Relaxed structures: AgIn2 with Al on 5 of 16 In sites

The cell and atoms relaxed within their starting symmetry. The learned potential PET-MAD chose the sites of any additives.

The crystal (Ag8Al5In11), relaxed in r2SCAN:
24
Lattice="8.6969 -0.0424 0.0216 -3.5208 7.9405 0.135 -3.4457 -3.2471 7.2127" pbc="T T T"
In -0.951 5.147 0.101
Al 4.279 5.477 0.515
Ag 1.744 4.437 1.117
In 1.956 7.281 1.295
In 2.497 0.348 1.437
Ag -0.443 0.014 1.615
Al 3.769 2.902 1.87
Ag -2.552 1.7 2.726
In -2.793 4.826 2.74
In 0.196 2.637 2.855
Ag -0.072 5.725 2.878
Al 2.442 4.871 3.787
Ag 1.327 -0.591 3.933
Al -1.522 -0.593 4.031
In 4.178 0.085 4.346
Ag 4.235 2.969 4.499
Al 1.776 1.881 5.091
In -1.762 2.248 5.476
In -0.047 4.778 5.582
In -3.286 5.206 5.91
Ag -0.023 0.1 6.291
Ag 2.544 4.039 6.52
In -2.863 -1.005 6.76
In 2.614 -0.727 7.194
